Relaxed structures from a DFT study of these cases:
- MoCl5 adsorbed on a full inhibitor layer of butylphosphonic acid (bound by BuPO3H2 → PC4H10O3* + ½ H2; 5.6 per nm²) on bare TiN(100)
- the reaction MoCl5 → MoCl4* + Cl* at a full inhibitor layer of butylphosphonic acid (bound by BuPO3H2 → PC4H10O3* + ½ H2; 5.6 per nm²) on bare TiN(100)
- the reaction [C4H9O3P]H* + MoCl5 → [C4H9O3P]MoCl4* + HCl at a full inhibitor layer of butylphosphonic acid (bound by BuPO3H2 → PC4H10O3* + ½ H2; 5.6 per nm²) on bare TiN(100)
- MoCl5 adsorbed on a full inhibitor layer of butylphosphonic acid (bound by BuPO3H2 → PC4H10O3* + ½ H2; 5.6 per nm²), less one molecule per cell, on bare TiN(100)
- the reaction MoCl5 → MoCl4* + Cl* at a full inhibitor layer of butylphosphonic acid (bound by BuPO3H2 → PC4H10O3* + ½ H2; 5.6 per nm²), less one molecule per cell, on bare TiN(100)
- the reaction [C4H9O3P]H* + MoCl5 → [C4H9O3P]MoCl4* + HCl at a full inhibitor layer of butylphosphonic acid (bound by BuPO3H2 → PC4H10O3* + ½ H2; 5.6 per nm²), less one molecule per cell, on bare TiN(100)

They can include metastable forms and reference structures, such as a clean host or a free molecule. Learned potentials proposed many of the starting structures, and made any amorphous part.

A slab (C36Cl5H90MoN80O27P9Ti80, net moment 2.4 μB), relaxed in r2SCAN+rVV10 with the first 80 atoms held:
328
Lattice="13.3585 0 0 0 13.3585 0 0 0 30" pbc="T T F"
N 0 0 6
N 6.679 0 6
Ti 4.676 0.668 6
Ti 11.355 0.668 6
N 2.672 1.336 6
N 9.351 1.336 6
Ti 0.668 2.004 6
Ti 7.347 2.004 6
N 5.343 2.672 6
N 12.023 2.672 6
Ti 3.34 3.34 6
Ti 10.019 3.34 6
N 1.336 4.008 6
N 8.015 4.008 6
Ti 6.011 4.676 6
Ti 12.691 4.676 6
N 4.008 5.343 6
N 10.687 5.343 6
Ti 2.004 6.011 6
Ti 8.683 6.011 6
N 0 6.679 6
N 6.679 6.679 6
Ti 4.676 7.347 6
Ti 11.355 7.347 6
N 2.672 8.015 6
N 9.351 8.015 6
Ti 0.668 8.683 6
Ti 7.347 8.683 6
N 5.343 9.351 6
N 12.023 9.351 6
Ti 3.34 10.019 6
Ti 10.019 10.019 6
N 1.336 10.687 6
N 8.015 10.687 6
Ti 6.011 11.355 6
Ti 12.691 11.355 6
N 4.008 12.023 6
N 10.687 12.023 6
Ti 2.004 12.691 6
Ti 8.683 12.691 6
Ti 0 0 8.112
Ti 6.679 0 8.112
N 4.676 0.668 8.112
N 11.355 0.668 8.112
Ti 2.672 1.336 8.112
Ti 9.351 1.336 8.112
N 0.668 2.004 8.112
N 7.347 2.004 8.112
Ti 5.343 2.672 8.112
Ti 12.023 2.672 8.112
N 3.34 3.34 8.112
N 10.019 3.34 8.112
Ti 1.336 4.008 8.112
Ti 8.015 4.008 8.112
N 6.011 4.676 8.112
N 12.691 4.676 8.112
Ti 4.008 5.343 8.112
Ti 10.687 5.343 8.112
N 2.004 6.011 8.112
N 8.683 6.011 8.112
Ti 0 6.679 8.112
Ti 6.679 6.679 8.112
N 4.676 7.347 8.112
N 11.355 7.347 8.112
Ti 2.672 8.015 8.112
Ti 9.351 8.015 8.112
N 0.668 8.683 8.112
N 7.347 8.683 8.112
Ti 5.343 9.351 8.112
Ti 12.023 9.351 8.112
N 3.34 10.019 8.112
N 10.019 10.019 8.112
Ti 1.336 10.687 8.112
Ti 8.015 10.687 8.112
N 6.011 11.355 8.112
N 12.691 11.355 8.112
Ti 4.008 12.023 8.112
Ti 10.687 12.023 8.112
N 2.004 12.691 8.112
N 8.683 12.691 8.112
Ti 4.676 0.676 10.232
Ti 11.36 0.666 10.22
Ti 0.669 2.007 10.225
Ti 7.353 2.001 10.219
Ti 3.338 3.335 10.222
Ti 10.019 3.34 10.222
N 8.015 4.006 10.248
Ti 6.005 4.658 10.222
Ti 12.69 4.678 10.226
N 4.005 5.343 10.248
Ti 1.999 6.017 10.235
Ti 8.703 6.002 10.209
N 6.68 6.68 10.234
Ti 4.658 7.354 10.216
Ti 11.353 7.353 10.231
Ti 0.672 8.678 10.231
Ti 7.351 8.708 10.208
Ti 3.337 10.024 10.234
Ti 10.019 10.011 10.226
Ti 6.012 11.353 10.219
Ti 12.692 11.353 10.227
Ti 2.004 12.686 10.225
Ti 8.682 12.69 10.226
N 0.003 -0.001 10.26
N 6.679 0 10.257
N 2.672 1.334 10.26
N 9.355 1.335 10.259
N 5.345 2.669 10.256
N 12.024 2.672 10.258
N 1.336 4.011 10.258
N 10.693 5.345 10.255
N 13.356 6.68 10.267
N 2.669 8.018 10.262
N 9.347 8.013 10.259
N 5.34 9.353 10.251
N 12.023 9.35 10.266
N 1.336 10.684 10.265
N 8.019 10.694 10.26
N 4.01 12.026 10.263
N 10.686 12.021 10.254
Ti 6.681 6.677 12.216
N 4.671 0.688 12.307
N 11.363 0.65 12.281
N 0.661 2.025 12.291
N 7.358 1.991 12.281
N 3.348 3.325 12.289
N 10.012 3.355 12.292
N 6.008 4.699 12.304
N 12.699 4.662 12.286
Ti 4.006 5.342 12.339
N 1.998 6.031 12.323
N 8.676 5.993 12.275
N 4.693 7.328 12.285
N 11.329 7.363 12.308
N 0.678 8.663 12.286
N 7.328 8.694 12.269
N 3.34 10.035 12.319
N 10.019 9.994 12.291
N 6.021 11.339 12.28
N 12.683 11.372 12.293
N 2.013 12.669 12.281
N 8.682 12.712 12.296
Ti 6.69 0.005 12.383
Ti 13.354 0.001 12.399
Ti 2.684 1.342 12.395
Ti 9.35 1.341 12.373
Ti 5.354 2.685 12.369
Ti 12.029 2.672 12.387
Ti 1.334 4.016 12.363
Ti 8.024 4.022 12.379
Ti 10.68 5.347 12.371
Ti 0.006 6.681 12.416
Ti 2.692 8.018 12.379
Ti 9.317 8.008 12.379
Ti 5.369 9.345 12.383
Ti 12.004 9.334 12.408
Ti 1.339 10.688 12.409
Ti 8.009 10.685 12.407
Ti 4.012 12.022 12.375
Ti 10.691 12.024 12.359
O 2.485 1.198 14.345
O 11.83 2.545 14.347
O 7.878 3.924 14.334
O 6.518 13.253 14.345
O 0.188 0.118 14.371
O 9.552 1.419 14.431
O 5.583 2.821 14.445
O 1.527 4.12 14.441
O 3.834 5.199 14.382
O 10.882 5.395 14.403
O 13.118 6.587 14.384
O 5.269 9.185 14.353
O 12.235 9.42 14.363
O 1.144 10.558 14.367
O 8.213 10.826 14.376
O 10.536 11.891 14.381
O 4.236 12.13 14.445
O 2.967 8.09 14.469
Cl 8.681 7.782 14.733
H 5.185 5.164 15.137
P 1.283 0.788 15.198
P 10.647 2.159 15.229
P 6.662 3.634 15.2
P 2.616 4.834 15.249
P 11.942 6.134 15.245
P 4.085 8.825 15.242
P 13.299 10.123 15.207
P 9.301 11.48 15.213
P 5.336 12.878 15.23
H 8.889 0.214 15.32
H 4.966 1.632 15.282
H 0.867 2.88 15.296
H 10.141 4.242 15.289
H 2.307 6.954 15.306
H 3.642 10.924 15.292
H 11.957 11.767 15.269
H 10.362 7.557 15.537
O 6.032 4.999 15.652
O 4.775 0.836 15.864
O 0.744 2.092 15.891
O 10.072 3.451 15.891
O 2.096 6.158 15.891
O 3.51 10.128 15.888
O 12.63 11.373 15.881
O 8.775 12.781 15.916
O 11.246 7.336 15.958
H 10.276 9.569 16.143
H 0.643 8.142 16.241
H 1.909 12.123 16.225
H 11.342 0.185 16.321
H 3.276 2.829 16.293
H 12.687 4.141 16.267
H 4.853 6.86 16.308
H 6.063 10.918 16.323
H 7.473 1.787 16.358
C 11.176 1.213 16.648
C 3.143 3.855 16.646
C 12.537 5.163 16.624
C 4.679 7.884 16.641
C 0.51 9.165 16.603
C 9.812 10.456 16.574
C 1.801 13.149 16.586
C 7.191 2.796 16.683
C 5.869 11.943 16.653
H 2.803 0.159 16.821
H 1.507 9.552 16.828
H 12.16 1.621 16.891
H 4.135 4.237 16.899
H 0.167 5.568 16.85
H 5.674 8.293 16.851
H 6.84 12.381 16.892
H 8.118 3.296 16.972
H 7.933 9.526 17.094
H 10.61 11.013 17.074
H 9.269 0.91 17.636
H 5.284 2.301 17.595
H 10.643 4.871 17.649
H 11.993 8.817 17.617
C 8.733 10.091 17.586
H 13.28 12.837 17.609
H 1.259 3.528 17.661
H 2.783 7.625 17.652
H 3.993 11.555 17.67
C 0.922 13.205 17.837
C 10.27 1.265 17.88
C 6.242 2.738 17.878
C 2.258 3.897 17.893
C 11.659 5.192 17.878
C 3.81 7.902 17.899
C 12.988 9.194 17.853
C 4.968 11.99 17.889
H 8.287 11.005 17.987
H 0.816 0.886 18.166
H 10.166 2.302 18.212
H 6.054 3.754 18.238
H 2.151 4.933 18.231
H 11.581 6.22 18.243
H 12.867 10.227 18.194
H 4.8 13.034 18.176
H 9.678 8.315 18.345
H 3.772 8.919 18.305
H 4.425 5.938 18.51
H 7.088 0.906 18.606
H 3.04 2.038 18.628
H 12.414 3.299 18.569
H 0.422 7.341 18.598
H 1.701 11.355 18.605
H 11.031 12.762 18.632
C 9.321 9.276 18.734
H 5.859 10.224 18.726
C 10.837 0.415 19.011
C 6.855 1.905 18.999
C 2.86 3.052 19.01
C 12.244 4.306 18.971
C 4.337 6.936 18.956
C 0.235 8.356 18.974
C 1.525 12.377 18.966
Cl 8.126 5.599 19.073
H 10.201 9.799 19.124
C 5.601 11.237 19.055
H 5.356 7.219 19.244
H 1.218 8.762 19.239
H 2.511 12.78 19.218
H 11.813 0.815 19.308
H 7.812 2.349 19.292
H 3.843 3.454 19.271
H 13.23 4.688 19.255
H 6.55 11.719 19.318
H 7.453 8.495 19.523
H 10.383 3.792 19.949
H 2.425 6.591 19.922
C 8.332 9.046 19.864
H 5.012 1.294 19.972
H 1.018 2.538 20.039
H 11.735 7.853 19.979
H 13.034 11.907 20.001
H 8.96 13.241 19.955
H 3.765 10.661 20.059
C 9.918 0.336 20.222
C 5.963 1.773 20.223
C 11.357 4.217 20.201
C 3.447 6.875 20.188
C 12.71 8.29 20.21
C 0.657 12.336 20.215
C 1.993 2.982 20.258
H 7.992 9.99 20.298
C 4.711 11.161 20.286
H 9.71 1.328 20.63
H 11.201 5.212 20.632
H 12.53 9.288 20.62
H 0.497 13.34 20.617
H 5.741 2.751 20.657
H 1.817 3.977 20.673
H 3.399 7.846 20.688
H 8.798 8.483 20.678
H 4.474 12.158 20.667
H 3.823 6.152 20.912
H 6.447 1.177 20.999
H 2.469 2.379 21.033
H 11.797 3.595 20.984
H 13.164 7.686 20.998
H 1.121 11.735 21
H 10.363 13.094 21.017
H 5.197 10.604 21.089
Mo 8.404 5.778 21.358
Cl 8.361 3.661 22.15
Cl 6.462 6.679 22.075
Cl 10.02 6.841 22.586

A slab (C36H90N80O27P9Ti80), relaxed in r2SCAN+rVV10 with the first 80 atoms held:
322
Lattice="13.3585 0 0 0 13.3585 0 0 0 30" pbc="T T F"
N 0 0 6
N 6.679 0 6
Ti 4.676 0.668 6
Ti 11.355 0.668 6
N 2.672 1.336 6
N 9.351 1.336 6
Ti 0.668 2.004 6
Ti 7.347 2.004 6
N 5.343 2.672 6
N 12.023 2.672 6
Ti 3.34 3.34 6
Ti 10.019 3.34 6
N 1.336 4.008 6
N 8.015 4.008 6
Ti 6.011 4.676 6
Ti 12.691 4.676 6
N 4.008 5.343 6
N 10.687 5.343 6
Ti 2.004 6.011 6
Ti 8.683 6.011 6
N 0 6.679 6
N 6.679 6.679 6
Ti 4.676 7.347 6
Ti 11.355 7.347 6
N 2.672 8.015 6
N 9.351 8.015 6
Ti 0.668 8.683 6
Ti 7.347 8.683 6
N 5.343 9.351 6
N 12.023 9.351 6
Ti 3.34 10.019 6
Ti 10.019 10.019 6
N 1.336 10.687 6
N 8.015 10.687 6
Ti 6.011 11.355 6
Ti 12.691 11.355 6
N 4.008 12.023 6
N 10.687 12.023 6
Ti 2.004 12.691 6
Ti 8.683 12.691 6
Ti 0 0 8.112
Ti 6.679 0 8.112
N 4.676 0.668 8.112
N 11.355 0.668 8.112
Ti 2.672 1.336 8.112
Ti 9.351 1.336 8.112
N 0.668 2.004 8.112
N 7.347 2.004 8.112
Ti 5.343 2.672 8.112
Ti 12.023 2.672 8.112
N 3.34 3.34 8.112
N 10.019 3.34 8.112
Ti 1.336 4.008 8.112
Ti 8.015 4.008 8.112
N 6.011 4.676 8.112
N 12.691 4.676 8.112
Ti 4.008 5.343 8.112
Ti 10.687 5.343 8.112
N 2.004 6.011 8.112
N 8.683 6.011 8.112
Ti 0 6.679 8.112
Ti 6.679 6.679 8.112
N 4.676 7.347 8.112
N 11.355 7.347 8.112
Ti 2.672 8.015 8.112
Ti 9.351 8.015 8.112
N 0.668 8.683 8.112
N 7.347 8.683 8.112
Ti 5.343 9.351 8.112
Ti 12.023 9.351 8.112
N 3.34 10.019 8.112
N 10.019 10.019 8.112
Ti 1.336 10.687 8.112
Ti 8.015 10.687 8.112
N 6.011 11.355 8.112
N 12.691 11.355 8.112
Ti 4.008 12.023 8.112
Ti 10.687 12.023 8.112
N 2.004 12.691 8.112
N 8.683 12.691 8.112
Ti 4.677 0.673 10.236
Ti 11.356 0.662 10.225
Ti 0.667 2.007 10.227
Ti 7.352 2.005 10.227
Ti 3.337 3.335 10.225
Ti 10.017 3.338 10.225
Ti 5.999 4.658 10.223
Ti 12.685 4.672 10.225
N 10.689 5.344 10.246
Ti 1.996 6.016 10.237
Ti 8.693 5.985 10.211
N 6.678 6.679 10.232
Ti 11.376 7.346 10.218
Ti 4.656 7.35 10.217
N 9.351 8.014 10.233
Ti 0.68 8.684 10.227
Ti 7.333 8.712 10.217
N 12.028 9.353 10.248
Ti 3.349 10.023 10.242
Ti 10.026 10.036 10.214
Ti 6.014 11.352 10.225
Ti 12.695 11.359 10.228
Ti 2.005 12.689 10.226
Ti 8.677 12.688 10.234
N 0.002 0.002 10.261
N 6.679 0.001 10.26
N 2.671 1.335 10.261
N 9.352 1.333 10.262
N 5.343 2.668 10.257
N 12.021 2.67 10.258
N 1.334 4.01 10.258
N 8.012 4.003 10.25
N 4.001 5.342 10.25
N 0.003 6.678 10.259
N 2.671 8.019 10.261
N 5.34 9.351 10.256
N 1.341 10.687 10.261
N 8.018 10.691 10.259
N 4.011 12.025 10.265
N 10.687 12.027 10.253
Ti 6.682 6.678 12.21
Ti 9.344 8.014 12.209
N 4.669 0.687 12.313
N 11.36 0.651 12.288
N 0.657 2.026 12.294
N 7.354 1.991 12.293
N 3.341 3.328 12.294
N 10.006 3.353 12.296
N 6.001 4.7 12.305
N 12.689 4.662 12.288
Ti 3.996 5.342 12.341
Ti 10.668 5.347 12.346
N 1.994 6.03 12.325
N 8.673 6.027 12.331
N 4.689 7.325 12.288
N 11.333 7.366 12.298
N 0.678 8.669 12.289
N 7.36 8.667 12.342
Ti 12.027 9.348 12.337
N 3.344 10.034 12.331
N 10.028 9.993 12.284
N 6.024 11.334 12.289
N 12.685 11.369 12.302
N 2.014 12.674 12.286
N 8.681 12.702 12.317
Ti 6.691 0 12.383
Ti 13.351 0.001 12.393
Ti 2.68 1.342 12.392
Ti 9.347 1.34 12.372
Ti 5.35 2.682 12.362
Ti 12.022 2.673 12.383
Ti 1.326 4.017 12.358
Ti 8.019 4.022 12.371
Ti 13.353 6.681 12.383
Ti 2.685 8.021 12.37
Ti 5.37 9.34 12.382
Ti 1.343 10.69 12.386
Ti 8.014 10.671 12.394
Ti 4.013 12.022 12.373
Ti 10.685 12.015 12.355
O 0.182 0.124 14.383
O 2.479 1.217 14.36
O 11.824 2.55 14.361
O 7.862 3.937 14.354
O 1.489 4.13 14.45
O 3.803 5.206 14.412
O 10.806 5.402 14.402
O 13.079 6.59 14.375
O 5.266 9.158 14.382
O 12.245 9.421 14.406
O 1.147 10.584 14.379
O 8.237 10.728 14.406
O 10.54 11.859 14.407
O 6.516 13.248 14.362
O 9.546 1.411 14.457
O 5.558 2.824 14.456
O 2.94 8.099 14.481
O 4.227 12.134 14.466
H 11.522 8.343 15.144
P 1.274 0.804 15.201
P 10.645 2.157 15.237
P 6.639 3.638 15.197
H 5.141 5.154 15.161
P 11.836 6.238 15.173
P 4.061 8.828 15.246
P 13.321 10.162 15.225
P 9.299 11.444 15.22
P 5.331 12.881 15.24
H 8.9 0.186 15.318
H 4.944 1.631 15.3
H 0.815 2.888 15.31
H 10.145 4.235 15.292
P 2.565 4.858 15.254
H 2.263 6.977 15.296
H 3.646 10.936 15.298
H 11.928 11.763 15.286
O 11.112 7.556 15.639
O 6.001 4.999 15.667
O 4.779 0.838 15.893
O 0.727 2.1 15.91
O 10.077 3.453 15.912
O 2.03 6.186 15.883
O 3.501 10.137 15.896
O 12.618 11.389 15.902
O 8.762 12.748 15.909
H 10.216 9.511 16.15
H 0.693 8.181 16.249
H 1.92 12.145 16.23
H 11.359 0.19 16.339
H 4.8 6.858 16.335
H 6.04 10.912 16.326
H 7.396 1.769 16.361
H 3.195 2.869 16.362
H 12.498 4.354 16.413
C 0.522 9.195 16.623
C 9.781 10.408 16.589
C 1.798 13.168 16.594
C 11.175 1.216 16.664
C 7.164 2.791 16.683
C 3.057 3.904 16.686
C 12.312 5.4 16.679
C 4.627 7.883 16.663
C 5.863 11.936 16.664
H 2.796 0.187 16.833
H 12.15 1.638 16.918
H 8.119 3.248 16.949
H 5.619 8.295 16.886
H 1.505 9.601 16.876
H 6.842 12.359 16.901
H 4.044 4.287 16.964
H 13.278 5.83 16.956
H 7.867 9.508 17.008
H 10.584 10.925 17.12
H 10.322 5.199 17.521
H 9.266 0.867 17.634
H 5.247 2.385 17.617
H 1.118 3.657 17.624
H 11.996 8.764 17.599
C 8.677 10 17.557
H 13.277 12.833 17.606
H 2.741 7.585 17.676
H 3.982 11.572 17.675
C 11.323 5.504 17.839
C 0.913 13.211 17.84
C 10.254 1.255 17.884
C 6.227 2.777 17.889
C 2.124 3.984 17.896
C 3.754 7.909 17.917
C 12.972 9.184 17.853
C 4.966 11.984 17.901
H 8.248 10.886 18.033
H 9.683 8.196 18.119
H 0.795 0.889 18.171
H 10.116 2.293 18.203
H 6.079 3.801 18.25
H 2.042 5.026 18.226
H 11.246 6.549 18.155
H 12.794 10.213 18.185
H 4.815 13.027 18.201
H 3.68 8.936 18.292
H 6.981 0.905 18.609
H 4.4 5.981 18.607
H 0.431 7.361 18.648
C 9.228 9.057 18.621
H 1.695 11.364 18.612
H 2.801 2.101 18.672
H 11.924 3.618 18.667
H 5.799 10.184 18.724
H 11.027 12.777 18.683
C 10.835 0.441 19.033
C 6.811 1.914 19.004
C 2.634 3.121 19.042
C 11.758 4.643 19.018
C 4.317 7 19.005
C 0.229 8.383 18.994
C 1.518 12.386 18.971
H 7.381 8.034 19.081
C 5.576 11.204 19.06
H 5.338 7.312 19.248
H 1.204 8.812 19.25
H 10.037 9.564 19.159
H 2.504 12.79 19.221
H 11.813 0.851 19.307
H 7.799 2.299 19.276
H 6.542 11.649 19.327
H 3.615 3.489 19.363
H 12.729 4.997 19.385
C 8.173 8.575 19.604
H 9.776 4.262 19.804
H 0.705 2.689 19.933
H 4.949 1.415 19.999
H 11.734 7.89 20.01
H 13.027 11.916 20.007
H 8.963 13.309 20.012
C 10.742 4.642 20.15
H 2.454 6.646 20.059
H 7.71 9.409 20.136
H 3.722 10.683 20.059
C 5.929 1.835 20.24
C 1.679 3.089 20.226
C 12.704 8.342 20.233
C 0.651 12.347 20.221
C 9.929 0.4 20.255
C 3.469 6.991 20.269
H 8.598 7.9 20.349
C 4.682 11.151 20.29
H 10.579 5.653 20.532
H 9.738 1.406 20.637
H 1.514 4.095 20.624
H 12.518 9.35 20.613
H 0.488 13.352 20.618
H 5.765 2.826 20.672
H 3.394 7.994 20.698
H 4.474 12.154 20.672
H 6.382 1.207 21.011
H 2.066 2.469 21.038
H 11.067 4.019 20.985
H 3.895 6.335 21.031
H 13.166 7.762 21.035
H 1.115 11.748 21.008
H 5.148 10.577 21.095
H 10.376 13.175 21.063

A slab (C36H90N80O27P9Ti80), relaxed in r2SCAN+rVV10 with the first 80 atoms held:
322
Lattice="13.3585 0 0 0 13.3585 0 0 0 30" pbc="T T F"
N 0 0 6
N 6.679 0 6
Ti 4.676 0.668 6
Ti 11.355 0.668 6
N 2.672 1.336 6
N 9.351 1.336 6
Ti 0.668 2.004 6
Ti 7.347 2.004 6
N 5.343 2.672 6
N 12.023 2.672 6
Ti 3.34 3.34 6
Ti 10.019 3.34 6
N 1.336 4.008 6
N 8.015 4.008 6
Ti 6.011 4.676 6
Ti 12.691 4.676 6
N 4.008 5.343 6
N 10.687 5.343 6
Ti 2.004 6.011 6
Ti 8.683 6.011 6
N 0 6.679 6
N 6.679 6.679 6
Ti 4.676 7.347 6
Ti 11.355 7.347 6
N 2.672 8.015 6
N 9.351 8.015 6
Ti 0.668 8.683 6
Ti 7.347 8.683 6
N 5.343 9.351 6
N 12.023 9.351 6
Ti 3.34 10.019 6
Ti 10.019 10.019 6
N 1.336 10.687 6
N 8.015 10.687 6
Ti 6.011 11.355 6
Ti 12.691 11.355 6
N 4.008 12.023 6
N 10.687 12.023 6
Ti 2.004 12.691 6
Ti 8.683 12.691 6
Ti 0 0 8.112
Ti 6.679 0 8.112
N 4.676 0.668 8.112
N 11.355 0.668 8.112
Ti 2.672 1.336 8.112
Ti 9.351 1.336 8.112
N 0.668 2.004 8.112
N 7.347 2.004 8.112
Ti 5.343 2.672 8.112
Ti 12.023 2.672 8.112
N 3.34 3.34 8.112
N 10.019 3.34 8.112
Ti 1.336 4.008 8.112
Ti 8.015 4.008 8.112
N 6.011 4.676 8.112
N 12.691 4.676 8.112
Ti 4.008 5.343 8.112
Ti 10.687 5.343 8.112
N 2.004 6.011 8.112
N 8.683 6.011 8.112
Ti 0 6.679 8.112
Ti 6.679 6.679 8.112
N 4.676 7.347 8.112
N 11.355 7.347 8.112
Ti 2.672 8.015 8.112
Ti 9.351 8.015 8.112
N 0.668 8.683 8.112
N 7.347 8.683 8.112
Ti 5.343 9.351 8.112
Ti 12.023 9.351 8.112
N 3.34 10.019 8.112
N 10.019 10.019 8.112
Ti 1.336 10.687 8.112
Ti 8.015 10.687 8.112
N 6.011 11.355 8.112
N 12.691 11.355 8.112
Ti 4.008 12.023 8.112
Ti 10.687 12.023 8.112
N 2.004 12.691 8.112
N 8.683 12.691 8.112
Ti 4.677 0.674 10.233
Ti 11.354 0.661 10.225
Ti 0.665 2.008 10.228
Ti 7.343 2.014 10.227
Ti 3.347 3.336 10.225
Ti 10.011 3.342 10.226
Ti 6.014 4.678 10.221
Ti 12.69 4.67 10.221
N 10.682 5.344 10.249
Ti 1.995 6.018 10.233
Ti 8.659 5.988 10.21
N 6.681 6.681 10.217
Ti 4.687 7.335 10.219
Ti 11.374 7.341 10.222
N 9.351 8.012 10.239
Ti 0.673 8.682 10.223
Ti 7.328 8.685 10.21
N 12.025 9.352 10.249
Ti 3.347 10.021 10.23
Ti 10.023 10.04 10.214
Ti 6.017 11.355 10.219
Ti 12.695 11.358 10.227
Ti 2.009 12.688 10.224
Ti 8.678 12.694 10.227
N 0.003 0.002 10.258
N 6.679 0.003 10.261
N 2.671 1.336 10.26
N 9.349 1.337 10.262
N 5.344 2.673 10.271
N 12.017 2.669 10.261
N 1.338 4.009 10.26
N 8.011 4.003 10.266
N 4.004 5.342 10.264
N 0.002 6.678 10.258
N 2.678 8.016 10.265
N 5.34 9.35 10.252
N 1.34 10.686 10.256
N 8.018 10.687 10.259
N 4.012 12.025 10.267
N 10.687 12.026 10.255
Ti 9.348 8.018 12.214
N 11.359 0.648 12.285
N 4.668 0.69 12.312
N 0.652 2.02 12.301
N 7.351 1.99 12.288
N 3.344 3.322 12.282
N 9.999 3.356 12.298
N 6.002 4.696 12.288
N 12.69 4.659 12.282
Ti 10.666 5.342 12.349
N 1.988 6.033 12.305
N 8.684 6.015 12.306
N 4.689 7.328 12.278
N 11.331 7.366 12.297
N 0.679 8.665 12.287
N 7.363 8.687 12.303
Ti 12.03 9.358 12.343
N 3.341 10.034 12.305
N 10.027 9.99 12.28
N 6.025 11.335 12.274
N 12.689 11.369 12.303
N 2.014 12.671 12.286
N 8.677 12.704 12.301
Ti 2.676 1.337 12.385
Ti 9.349 1.339 12.375
Ti 12.027 2.669 12.39
Ti 1.319 4.013 12.368
Ti 4.01 5.346 12.405
Ti 6.69 6.684 12.419
Ti 13.348 6.684 12.388
Ti 2.681 8.022 12.378
Ti 5.372 9.353 12.38
Ti 1.351 10.686 12.378
Ti 8.015 10.67 12.406
Ti 4.004 12.014 12.391
Ti 10.688 12.014 12.388
Ti 6.687 13.354 12.391
Ti 13.352 13.354 12.366
Ti 5.345 2.681 12.451
Ti 8.013 4.014 12.489
H 6.811 6.828 14.124
O 2.463 1.216 14.343
O 3.761 5.212 14.331
O 5.241 9.279 14.325
O 6.503 13.213 14.341
O 0.189 0.08 14.446
O 9.546 1.409 14.433
O 11.824 2.535 14.35
O 5.544 2.837 14.424
O 7.805 3.917 14.357
O 1.48 4.096 14.428
O 10.804 5.396 14.389
O 13.066 6.594 14.357
O 12.262 9.465 14.413
O 1.207 10.548 14.362
O 8.228 10.711 14.39
O 10.514 11.848 14.351
O 2.976 8.103 14.452
O 4.213 12.094 14.463
H 11.519 8.375 15.128
P 1.291 0.823 15.228
H 4.961 1.655 15.226
P 10.646 2.134 15.231
P 2.579 4.844 15.214
P 11.817 6.255 15.159
P 4.139 8.756 15.233
P 0.017 10.155 15.223
P 9.312 11.425 15.195
P 5.304 12.875 15.224
H 8.882 0.161 15.303
H 0.844 2.913 15.295
P 6.587 3.663 15.311
H 10.121 4.208 15.315
H 2.254 6.953 15.264
H 12.934 12.239 15.319
H 3.615 10.797 15.455
O 11.086 7.578 15.583
O 4.741 0.851 15.806
O 1.991 6.162 15.823
H 5.163 6.762 15.807
O 0.722 2.12 15.896
O 10.094 3.423 15.926
O 6.041 4.878 15.947
O 12.812 11.442 15.916
O 8.764 12.723 15.889
O 3.578 9.994 16.039
H 7.274 1.538 16.231
H 0.642 8.11 16.204
H 9.996 9.404 16.175
H 11.32 0.126 16.254
H 3.237 2.87 16.317
H 2.002 12.198 16.289
H 12.481 4.393 16.425
C 4.902 7.65 16.397
H 6.027 10.95 16.393
C 11.177 1.146 16.621
C 7.166 2.556 16.614
C 3.108 3.908 16.636
H 5.867 8.126 16.609
C 0.533 9.127 16.589
C 9.813 10.404 16.568
C 1.845 13.223 16.634
C 12.286 5.441 16.677
C 5.855 11.992 16.679
H 8.167 2.92 16.848
H 4.111 4.299 16.842
H 1.54 9.479 16.832
H 2.83 0.279 16.861
H 12.164 1.539 16.875
H 10.774 10.808 16.898
H 6.838 12.426 16.874
H 13.248 5.877 16.962
H 7.901 9.866 17.422
H 10.283 5.241 17.489
H 3.16 7.029 17.548
H 9.269 0.835 17.605
H 1.194 3.677 17.639
H 12.033 8.72 17.625
H 5.302 2.232 17.673
C 4.219 7.24 17.705
C 8.842 10.322 17.745
H 13.322 12.886 17.655
C 11.276 5.555 17.819
C 13.014 9.149 17.84
H 4.043 11.58 17.791
C 10.278 1.158 17.859
C 6.309 2.601 17.879
C 2.212 4 17.872
C 4.99 12.105 17.934
C 0.962 13.257 17.883
H 4.678 6.29 18.002
H 11.187 6.603 18.118
H 8.6 11.328 18.102
H 4.751 13.157 18.121
H 0.85 0.934 18.222
H 10.196 2.18 18.243
H 6.203 3.645 18.194
H 2.148 5.042 18.202
H 12.845 10.185 18.154
H 9.702 8.509 18.512
H 10.987 12.601 18.519
H 7.084 0.756 18.65
H 0.54 7.36 18.645
H 3.838 9.161 18.605
H 1.747 11.4 18.626
H 2.886 2.114 18.652
H 11.871 3.683 18.685
C 4.366 8.232 18.848
C 10.839 0.244 18.942
C 9.445 9.507 18.886
H 6.053 10.517 18.903
C 6.92 1.78 19.006
C 2.755 3.144 19.01
C 11.695 4.714 19.019
C 0.318 8.381 18.979
H 5.422 8.501 18.956
C 1.564 12.415 19.002
C 5.706 11.523 19.148
H 11.835 0.597 19.23
H 7.913 2.175 19.244
H 1.288 8.844 19.196
H 10.39 9.973 19.188
H 3.756 3.496 19.279
H 6.609 12.11 19.35
H 2.546 12.819 19.267
H 12.657 5.076 19.4
H 9.699 4.327 19.765
H 7.6 8.872 19.835
H 8.966 13.111 19.92
H 5.067 1.359 20.05
H 0.855 2.777 19.99
H 13.072 11.907 20.018
C 10.652 4.726 20.127
H 2.818 7.331 20.076
H 11.867 7.857 20.054
C 8.529 9.385 20.095
C 9.952 0.151 20.175
C 1.852 3.154 20.234
C 3.858 7.655 20.163
C 12.828 8.341 20.241
H 3.943 10.872 20.231
C 0.688 12.349 20.244
C 6.064 1.754 20.263
C 4.842 11.471 20.399
H 10.467 5.743 20.483
H 4.448 6.781 20.452
H 8.265 10.369 20.491
H 9.8 1.135 20.627
H 1.731 4.169 20.623
H 12.623 9.35 20.608
H 5.935 2.761 20.67
H 4.521 12.47 20.704
H 0.508 13.346 20.654
H 9.006 8.817 20.896
H 10.392 12.858 20.932
H 6.511 1.132 21.042
H 2.257 2.535 21.037
H 10.965 4.125 20.982
H 13.329 7.792 21.041
H 3.917 8.381 20.976
H 1.155 11.747 21.026
H 5.386 11.028 21.236
